Relaxed structures: Ccce AuSn4(010) on I41/a HfGeO4(112)

1 cell of AuSn4(010) on 1 of HfGeO4(112), with [001] along [11-1]; the film is strained by +4.9% and −4.1% in the plane and +0.4% along its normal. The learned potential PET-MAD placed the film on the substrate, for up to three pairs of terminations. DFT then relaxed up to 6 Å on each side of the interface, with the rest of the substrate held and the rest of the film rigid, and the same atoms of each slab alone.

The interface (4 Au, 14 Ge, 14 Hf, 56 O and 16 Sn atoms), relaxed in r2SCAN+rVV10:
104
Lattice="6.2493 0 0 0 6.8527 0 0 0 44.8" pbc="T T F"
O 2.695 5.784 6.974
O 4.712 3.279 7.243
O 2.474 1.771 7.417
O 5.192 0.227 7.599
Ge 4.273 1.759 7.965
O 0.428 4.764 7.954
Hf 4.267 5.142 8.019
Hf 1.325 6.735 8.085
Ge 1.375 3.243 8.166
O 0.533 1.866 8.826
O 2.748 3.931 8.99
O 3.033 6.616 9.245
O 4.401 2.028 9.762
O 4.696 4.81 10.122
O 0.507 6.568 10.108
O 0.866 3.599 10.741
Hf 6.183 1.688 10.902
Ge 6.217 5.102 10.949
Ge 3.097 0.02 10.974
Hf 3.118 3.423 10.963
O 2.163 1.508 11.145
O 4.657 0.341 11.735
O 2.57 5.347 11.695
O 4.883 3.101 12.069
O 0.089 5.466 12.68
O 0.308 1.386 13.015
O 2.402 3.226 13.06
O 2.761 0.2 13.607
Hf 4.984 0 13.806
Ge 1.86 1.713 13.806
Ge 4.984 3.426 13.806
Hf 1.86 5.139 13.806
O 4.083 4.939 14.006
O 4.442 1.913 14.553
O 0.287 3.753 14.598
O 0.506 6.526 14.933
O 1.967 2.04 15.545
O 2.187 4.813 15.88
O 4.281 6.652 15.925
O 4.639 3.627 16.472
Ge 0.614 0 16.672
Hf 3.738 1.713 16.672
Hf 0.614 3.426 16.672
Ge 3.738 5.139 16.672
O 5.962 1.513 16.872
O 0.071 5.34 17.419
O 2.165 0.327 17.464
O 2.385 3.099 17.799
O 3.846 5.466 18.41
O 4.065 1.386 18.745
O 6.16 3.226 18.791
O 0.269 0.2 19.337
Hf 2.492 0 19.537
Ge 5.617 1.713 19.537
Ge 2.492 3.426 19.537
Hf 5.617 5.139 19.537
O 1.591 4.939 19.737
O 1.949 1.913 20.284
O 4.044 3.753 20.329
O 4.263 6.526 20.664
O 5.734 2.045 21.277
O 5.933 4.808 21.612
O 1.792 6.655 21.645
O 2.158 3.636 22.208
Ge 4.363 0.019 22.39
Hf 1.268 1.718 22.425
Hf 4.38 3.409 22.432
Ge 1.242 5.137 22.354
O 3.474 1.524 22.569
O 5.911 0.339 23.177
O 3.828 5.37 23.174
O 6.149 3.099 23.57
O 1.312 5.466 24.08
O 1.623 1.308 24.456
O 3.695 3.225 24.559
Hf 6.249 0.06 25.22
O 4.063 0.229 25.18
Hf 3.074 5.171 25.186
Ge 0.076 3.5 25.292
Ge 3.058 1.776 25.494
O 5.355 4.968 25.629
O 1.661 3.772 26.006
O 5.889 1.991 26.167
O 1.595 6.335 26.443
Sn 2.932 1.651 28.151
Sn 1.072 5.36 28.266
Sn 0.054 2.285 28.382
Sn 4.007 4.315 28.741
Au 5.005 6.839 28.914
Sn 3.627 0.672 31.445
Sn 1.571 3.014 31.463
Sn 0.542 6.485 31.462
Sn 4.814 4.203 31.565
Au 5.77 1.798 33.081
Au 2.642 5.229 33.081
Sn 1.648 0.634 34.63
Sn 3.646 2.967 34.639
Sn 0.53 4.07 34.601
Sn 4.764 6.375 34.602
Sn 4.36 3.77 37.448
Sn 0.939 6.682 37.435
Sn 0.954 3.802 37.498
Sn 4.341 6.647 37.501
Au 2.647 1.799 37.877

The slab of I41/a HfGeO4(112) alone (14 Ge, 14 Hf and 56 O atoms), relaxed in r2SCAN+rVV10:
84
Lattice="6.2493 0 0 0 6.8527 0 0 0 33.6" pbc="T T F"
O 2.695 5.784 7.102
O 4.712 3.279 7.371
O 2.474 1.771 7.545
O 5.192 0.227 7.727
Ge 4.273 1.759 8.093
O 0.428 4.764 8.082
Hf 4.267 5.142 8.147
Hf 1.325 6.735 8.214
Ge 1.375 3.243 8.294
O 0.533 1.866 8.954
O 2.748 3.931 9.118
O 3.033 6.616 9.373
O 4.401 2.028 9.89
O 0.507 6.568 10.236
O 4.696 4.81 10.25
O 0.866 3.599 10.869
Hf 6.183 1.688 11.03
Ge 3.097 0.02 11.102
Hf 3.118 3.423 11.091
Ge 6.217 5.102 11.077
O 2.163 1.508 11.274
O 2.57 5.347 11.823
O 4.657 0.341 11.863
O 4.883 3.101 12.197
O 0.089 5.466 12.808
O 0.308 1.386 13.143
O 2.402 3.226 13.188
O 2.761 0.2 13.735
Hf 4.984 0 13.935
Ge 1.86 1.713 13.935
Ge 4.984 3.426 13.935
Hf 1.86 5.139 13.935
O 4.083 4.939 14.135
O 4.442 1.913 14.681
O 0.287 3.753 14.726
O 0.506 6.526 15.062
O 1.967 2.04 15.673
O 2.187 4.813 16.008
O 4.281 6.652 16.053
O 4.639 3.627 16.6
Ge 0.614 0 16.8
Hf 3.738 1.713 16.8
Hf 0.614 3.426 16.8
Ge 3.738 5.139 16.8
O 5.962 1.513 17
O 0.071 5.34 17.547
O 2.165 0.327 17.592
O 2.385 3.099 17.927
O 3.846 5.466 18.539
O 4.065 1.386 18.874
O 6.16 3.226 18.919
O 0.269 0.2 19.466
Hf 2.492 0 19.666
Ge 5.617 1.713 19.666
Ge 2.492 3.426 19.666
Hf 5.617 5.139 19.666
O 1.591 4.939 19.866
O 1.949 1.913 20.412
O 4.044 3.753 20.457
O 4.263 6.526 20.792
O 5.716 2.035 21.404
O 5.942 4.802 21.737
O 1.784 6.645 21.781
O 2.185 3.635 22.328
Ge 4.383 0.038 22.524
Hf 1.232 1.717 22.509
Ge 1.25 5.121 22.503
Hf 4.412 3.452 22.572
O 3.485 1.542 22.73
O 5.905 0.324 23.348
O 3.838 5.428 23.366
O 6.198 3.117 23.707
O 1.315 5.376 24.235
O 1.606 1.206 24.479
O 3.817 3.268 24.65
Ge 2.971 1.893 25.316
Hf 3.02 5.251 25.394
O 3.912 0.377 25.53
Ge 0.073 3.378 25.503
Hf 0.084 6.845 25.461
O 5.405 4.911 25.87
O 1.872 3.364 26.057
O 5.888 1.858 26.227
O 1.651 6.205 26.5

The strained slab of Ccce AuSn4(010) alone (4 Au and 16 Sn atoms), relaxed in r2SCAN+rVV10:
20
Lattice="6.2493 0 0 0 6.8527 0 0 0 23.04" pbc="T T F"
Au 5.939 5.297 6.702
Sn 4.205 0.394 7.13
Sn 1.424 3.348 7.125
Sn 1.36 0.441 7.227
Sn 4.27 3.301 7.229
Sn 3.818 0.741 10.006
Sn 1.808 3.009 10.003
Sn 4.933 4.154 10.013
Sn 0.689 6.443 10.009
Au 5.94 1.87 11.524
Au 2.812 5.302 11.523
Sn 0.7 4.143 13.044
Sn 4.934 6.448 13.045
Sn 1.818 0.707 13.073
Sn 3.816 3.039 13.082
Sn 4.53 3.843 15.891
Sn 1.124 3.874 15.941
Sn 4.511 6.72 15.944
Sn 1.109 6.755 15.878
Au 2.817 1.872 16.32
